Relaxed crystal structures

LaPt4Zn6 (P-6m2), relaxed in r2SCAN:
{"group": "P-6m2", "cell": {"a": 7.289, "c": 4.05}, "sites": [["La", "1a", 0, 0, 0], ["Pt", "1c", "1/3", "2/3", 0], ["Pt", "3k", 0.7997, 0.2003, 0.5], ["Zn", "3j", 0.5355, 0.4645, 0], ["Zn", "3k", 0.2038, 0.7962, 0.5]]}

LaMg6Zn4 (P-6m2), relaxed in r2SCAN:
{"group": "P-6m2", "cell": {"a": 7.616, "c": 4.47}, "sites": [["La", "1a", 0, 0, 0], ["Mg", "3j", 0.5322, 0.4678, 0], ["Mg", "3k", 0.2014, 0.7986, 0.5], ["Zn", "1c", "1/3", "2/3", 0], ["Zn", "3k", 0.788, 0.212, 0.5]]}

AcAu4Zn6 (P-6m2), relaxed in r2SCAN:
{"group": "P-6m2", "cell": {"a": 7.365, "c": 4.311}, "sites": [["Ac", "1a", 0, 0, 0], ["Au", "1c", "1/3", "2/3", 0], ["Au", "3k", 0.8009, 0.1991, 0.5], ["Zn", "3j", 0.5394, 0.4606, 0], ["Zn", "3k", 0.21, 0.79, 0.5]]}

YAu4Zn6 (P-6m2), relaxed in r2SCAN:
{"group": "P-6m2", "cell": {"a": 7.368, "c": 4.099}, "sites": [["Y", "1a", 0, 0, 0], ["Au", "1c", "1/3", "2/3", 0], ["Au", "3k", 0.8064, 0.1936, 0.5], ["Zn", "3j", 0.5382, 0.4618, 0], ["Zn", "3k", 0.2046, 0.7954, 0.5]]}

LaAu4Zn6 (P-6m2), relaxed in r2SCAN:
{"group": "P-6m2", "cell": {"a": 7.335, "c": 4.251}, "sites": [["La", "1a", 0, 0, 0], ["Au", "1c", "1/3", "2/3", 0], ["Au", "3k", 0.8024, 0.1976, 0.5], ["Zn", "3j", 0.5391, 0.4609, 0], ["Zn", "3k", 0.208, 0.792, 0.5]]}
